Relaxed structures: Im-3m Nb(110) on P21/c CaTiSiO5(100)

8 cells of Nb(110) on 1 of CaTiSiO5(100), with [3-31] along [001]; the film is strained by +2.7% and −3.2% in the plane and +1.0% along its normal. The learned potential PET-MAD placed the film on the substrate, for up to three pairs of terminations. DFT then relaxed up to 6 Å on each side of the interface, with the rest of the substrate held and the rest of the film rigid, and the same atoms of each slab alone.

The interface (Ca16Nb40O80Si16Ti16), relaxed in r2SCAN+rVV10:
168
Lattice="7.0119 0 0 0 8.7017 0 0 0 48" pbc="T T F"
O 5.903 5.907 6.987
O 2.403 7.143 6.984
O 4.569 0.252 7.426
O 1.061 4.1 7.427
O 6.87 1.618 7.531
O 3.364 2.733 7.531
Ca 3.505 5.179 7.702
Ca 7.008 7.874 7.703
Si 6.732 4.934 7.937
Si 3.228 8.118 7.936
Ti 5.02 1.986 8.043
Ti 1.514 2.365 8.043
O 2.146 0.518 8.536
O 5.651 3.833 8.54
O 0.361 5.928 9.094
O 3.869 7.129 9.096
O 4.829 1.597 9.838
O 1.324 2.753 9.838
O 3.18 4.66 10.261
O 6.685 8.393 10.261
Ca 1.98 0.671 10.937
Ca 5.484 3.678 10.937
Ti 0.22 6.543 10.884
Ti 3.726 6.509 10.885
Si 5.491 0.556 10.95
Si 1.985 3.796 10.95
O 5.454 5.911 10.967
O 1.948 7.141 10.965
O 0.764 4.679 11.548
O 4.27 8.374 11.55
O 6.109 1.603 12.031
O 2.603 2.748 12.031
O 3.489 5.954 12.807
O 6.995 7.099 12.807
O 1.835 0.334 13.297
O 5.341 4.017 13.297
O 4.139 1.556 13.923
Ti 2.381 2.18 13.919
Ti 5.887 2.171 13.919
O 0.633 2.795 13.923
Si 4.143 4.946 13.915
Ca 0.621 5.055 13.92
Ca 4.127 7.998 13.92
Si 0.637 8.107 13.915
O 6.449 0.331 14.535
O 2.943 4.02 14.535
O 4.803 5.953 15.021
O 1.297 7.1 15.021
O 2.174 1.602 15.811
O 5.68 2.749 15.811
O 0.528 4.681 16.297
O 4.035 8.371 16.297
Si 2.835 0.595 16.917
Ca 6.356 0.704 16.912
Ca 2.85 3.647 16.912
Si 6.34 3.756 16.917
O 2.838 5.907 16.909
Ti 1.09 6.522 16.913
Ti 4.596 6.531 16.913
O 6.344 7.146 16.909
O 5.142 4.685 17.535
O 1.636 8.368 17.535
O 3.488 1.603 18.025
O 6.994 2.748 18.025
O 0.868 5.954 18.801
O 4.374 7.099 18.801
O 6.226 0.334 19.291
O 2.72 4.017 19.291
O 1.519 1.556 19.917
Ti 3.267 2.171 19.914
Ti 6.772 2.18 19.914
O 5.025 2.795 19.917
Si 1.522 4.946 19.909
Ca 5.012 5.055 19.914
Ca 1.506 7.998 19.914
Si 5.028 8.107 19.909
O 3.828 0.331 20.529
O 0.322 4.02 20.529
O 2.182 5.953 21.015
O 5.688 7.1 21.015
O 6.566 1.602 21.805
O 3.06 2.749 21.805
O 4.92 4.681 22.291
O 1.414 8.371 22.291
Si 0.214 0.595 22.911
Ca 3.736 0.704 22.906
Ca 0.23 3.647 22.906
Si 3.72 3.756 22.911
O 0.217 5.907 22.903
Ti 1.975 6.531 22.907
Ti 5.481 6.522 22.907
O 3.723 7.146 22.903
O 2.521 4.685 23.529
O 6.027 8.368 23.529
O 0.868 1.603 24.019
O 4.374 2.748 24.019
O 5.259 5.975 24.796
O 1.788 7.074 24.804
O 3.604 0.316 25.325
O 0.094 4.028 25.335
Ti 0.674 2.166 25.889
Ti 4.136 2.167 25.874
O 2.402 2.826 25.867
Si 5.897 4.964 25.9
Ca 5.882 8.034 25.888
O 5.902 1.601 25.972
Ca 2.418 5.092 25.953
Si 2.408 8.064 25.951
O 1.162 0.298 26.481
O 4.682 4.061 26.518
O 6.496 5.987 27.032
O 2.955 7.109 27.133
O 3.846 1.651 27.792
O 0.636 2.601 27.859
O 2.251 4.719 28.342
O 5.7 8.395 28.296
Ca 1.115 0.602 28.787
Ca 4.498 3.721 28.781
Si 4.504 0.641 28.879
Si 1.079 3.752 28.899
Ti 6.242 6.532 28.899
O 6.696 4.482 29.344
Ti 2.727 6.506 29.32
O 4.564 5.971 29.407
O 0.901 7.135 29.408
O 3.272 8.471 29.532
O 5.059 1.675 30.035
O 1.669 3.078 30.306
Nb 6.675 3.947 31.584
Nb 4.851 6.032 31.552
Nb 0.609 7.089 31.557
Nb 3.187 8.188 31.702
Nb 5.905 0.588 31.787
Nb 4.1 2.771 31.815
Nb 2.289 4.897 31.799
Nb 1.415 1.635 31.941
Nb 0.06 5.472 34.01
Nb 5.396 7.628 34.042
Nb 3.66 1.108 34.054
Nb 6.262 2.2 34.072
Nb 1.835 3.303 34.079
Nb 4.507 4.376 34.052
Nb 2.761 6.554 34.063
Nb 0.991 8.667 34.133
Nb 5.806 0.554 36.437
Nb 1.423 1.642 36.437
Nb 4.053 2.729 36.437
Nb 6.682 3.817 36.437
Nb 2.3 4.905 36.437
Nb 4.929 5.992 36.437
Nb 0.547 7.08 36.437
Nb 3.176 8.168 36.437
Nb 0.983 0.008 38.808
Nb 3.613 1.096 38.808
Nb 6.242 2.184 38.808
Nb 1.86 3.272 38.808
Nb 4.489 4.359 38.808
Nb 0.107 5.447 38.808
Nb 2.736 6.535 38.808
Nb 5.366 7.622 38.808
Nb 5.802 0.55 41.054
Nb 1.419 1.638 41.054
Nb 4.049 2.726 41.054
Nb 6.678 3.813 41.054
Nb 2.296 4.901 41.054
Nb 4.925 5.989 41.054
Nb 0.543 7.077 41.054
Nb 3.172 8.164 41.054

The strained slab of Im-3m Nb(110) alone (Nb40), relaxed in r2SCAN+rVV10:
40
Lattice="7.0119 0 0 0 8.7017 0 0 0 22.4" pbc="T T F"
Nb 5.8 0.53 6.566
Nb 1.417 1.618 6.566
Nb 4.047 2.706 6.566
Nb 6.676 3.794 6.566
Nb 2.294 4.881 6.566
Nb 4.923 5.969 6.566
Nb 0.541 7.057 6.566
Nb 3.171 8.145 6.566
Nb 3.609 1.075 8.831
Nb 6.238 2.163 8.831
Nb 1.856 3.251 8.831
Nb 4.485 4.339 8.831
Nb 0.103 5.426 8.831
Nb 2.732 6.514 8.831
Nb 5.362 7.602 8.831
Nb 0.979 8.689 8.831
Nb 5.8 0.532 11.198
Nb 1.418 1.62 11.198
Nb 4.047 2.708 11.198
Nb 6.677 3.795 11.198
Nb 2.294 4.883 11.198
Nb 4.924 5.971 11.198
Nb 0.541 7.058 11.198
Nb 3.171 8.146 11.198
Nb 3.607 1.074 13.569
Nb 6.237 2.162 13.569
Nb 1.854 3.25 13.569
Nb 4.484 4.338 13.569
Nb 0.101 5.425 13.569
Nb 2.731 6.513 13.569
Nb 5.36 7.601 13.569
Nb 0.978 8.688 13.569
Nb 5.797 0.529 15.815
Nb 1.414 1.616 15.815
Nb 4.044 2.704 15.815
Nb 6.673 3.792 15.815
Nb 2.291 4.879 15.815
Nb 4.92 5.967 15.815
Nb 0.538 7.055 15.815
Nb 3.167 8.143 15.815

The interface (Ca16Nb40O80Si16Ti16), relaxed in r2SCAN+rVV10:
168
Lattice="7.0119 0 0 0 8.7017 0 0 0 48" pbc="T T F"
O 0.198 1.559 6.987
O 3.708 2.79 6.987
O 5.873 4.604 7.423
O 2.366 8.45 7.425
O 1.165 5.968 7.527
O 4.672 7.085 7.527
Ca 4.821 0.829 7.701
Ca 1.313 3.523 7.701
Si 1.027 0.584 7.937
Si 4.535 3.767 7.936
Ti 6.33 6.336 8.039
Ti 2.823 6.716 8.038
O 3.45 4.867 8.535
O 6.955 8.186 8.539
O 1.668 1.575 9.095
O 5.175 2.78 9.097
O 6.137 5.946 9.832
O 2.632 7.106 9.832
O 4.487 0.313 10.258
O 0.981 4.038 10.256
Ti 1.521 2.189 10.884
Ti 5.027 2.162 10.885
Si 6.801 4.906 10.944
Ca 3.282 5.022 10.937
Ca 6.786 8.029 10.936
Si 3.295 8.146 10.944
O 6.761 1.561 10.97
O 3.255 2.789 10.968
O 2.074 0.327 11.544
O 5.58 4.024 11.547
O 0.412 5.953 12.022
O 3.918 7.1 12.022
O 4.795 1.602 12.812
O 1.289 2.749 12.812
O 3.149 4.681 13.298
O 6.655 8.371 13.298
Si 5.455 0.595 13.918
Ca 1.965 0.704 13.913
Ca 5.471 3.647 13.913
Si 1.949 3.756 13.918
O 5.459 5.907 13.91
Ti 0.205 6.531 13.913
Ti 3.711 6.522 13.913
O 1.953 7.146 13.91
O 0.751 4.685 14.536
O 4.257 8.368 14.536
O 6.109 1.603 15.026
O 2.603 2.748 15.026
O 3.489 5.954 15.802
O 6.995 7.099 15.802
O 1.835 0.334 16.292
O 5.341 4.017 16.292
O 4.139 1.556 16.918
Ti 2.381 2.18 16.914
Ti 5.887 2.171 16.914
O 0.633 2.795 16.918
Si 4.143 4.946 16.91
Ca 0.621 5.055 16.915
Ca 4.127 7.998 16.915
Si 0.637 8.107 16.91
O 6.449 0.331 17.53
O 2.943 4.02 17.53
O 4.803 5.953 18.016
O 1.297 7.1 18.016
O 2.174 1.602 18.806
O 5.68 2.749 18.806
O 0.528 4.681 19.292
O 4.035 8.371 19.292
Si 2.835 0.595 19.912
Ca 6.356 0.704 19.907
Ca 2.85 3.647 19.907
Si 6.34 3.756 19.912
O 2.838 5.907 19.904
Ti 1.09 6.522 19.907
Ti 4.596 6.531 19.907
O 6.344 7.146 19.904
O 5.142 4.685 20.53
O 1.636 8.368 20.53
O 3.488 1.603 21.02
O 6.994 2.748 21.02
O 0.868 5.954 21.796
O 4.374 7.099 21.796
O 6.226 0.334 22.286
O 2.72 4.017 22.286
O 1.519 1.556 22.912
Ti 3.267 2.171 22.908
Ti 6.772 2.18 22.908
O 5.025 2.795 22.912
Si 1.522 4.946 22.904
Ca 5.012 5.055 22.909
Ca 1.506 7.998 22.909
Si 5.028 8.107 22.904
O 3.828 0.331 23.524
O 0.322 4.02 23.524
O 2.182 5.953 24.01
O 5.688 7.1 24.01
O 6.566 1.623 24.797
O 3.095 2.725 24.806
O 4.915 4.667 25.321
O 1.404 8.378 25.332
Si 0.197 0.614 25.9
Ca 0.187 3.682 25.884
Si 3.72 3.715 25.95
Ti 1.992 6.521 25.885
Ti 5.453 6.516 25.871
O 3.716 7.177 25.857
Ca 3.734 0.742 25.951
O 0.205 5.951 25.961
O 2.475 4.653 26.478
O 5.996 8.409 26.514
O 0.797 1.638 27.029
O 4.266 2.758 27.129
O 5.159 6.004 27.785
O 1.946 6.955 27.851
O 3.56 0.369 28.338
O 7.01 4.046 28.29
Ca 2.422 4.955 28.784
Ca 5.807 8.073 28.776
Ti 0.539 2.184 28.899
Si 5.815 4.993 28.874
Si 2.388 8.104 28.894
O 0.992 0.129 29.337
Ti 4.035 2.157 29.32
O 5.872 1.619 29.4
O 2.212 2.787 29.398
O 4.582 4.124 29.526
O 6.369 6.029 30.029
O 2.971 7.429 30.301
Nb 6.162 1.683 31.547
Nb 1.918 2.739 31.55
Nb 0.975 8.298 31.577
Nb 4.498 3.841 31.698
Nb 3.6 0.553 31.798
Nb 0.207 4.941 31.784
Nb 5.407 7.131 31.81
Nb 2.726 5.983 31.937
Nb 5.816 0.026 34.047
Nb 1.369 1.123 34.007
Nb 6.709 3.278 34.036
Nb 4.97 5.458 34.049
Nb 4.072 2.208 34.059
Nb 2.303 4.319 34.131
Nb 0.56 6.551 34.063
Nb 3.144 7.651 34.076
Nb 3.606 0.554 36.434
Nb 6.236 1.642 36.434
Nb 1.853 2.729 36.434
Nb 4.483 3.817 36.434
Nb 0.1 4.905 36.434
Nb 2.73 5.992 36.434
Nb 5.359 7.08 36.434
Nb 0.977 8.168 36.434
Nb 5.796 0.008 38.805
Nb 1.413 1.096 38.805
Nb 4.043 2.184 38.805
Nb 6.672 3.272 38.805
Nb 2.29 4.359 38.805
Nb 4.919 5.447 38.805
Nb 0.537 6.535 38.805
Nb 3.166 7.622 38.805
Nb 3.602 0.55 41.051
Nb 6.232 1.638 41.051
Nb 1.849 2.726 41.051
Nb 4.479 3.813 41.051
Nb 0.096 4.901 41.051
Nb 2.726 5.989 41.051
Nb 5.355 7.077 41.051
Nb 0.973 8.164 41.051
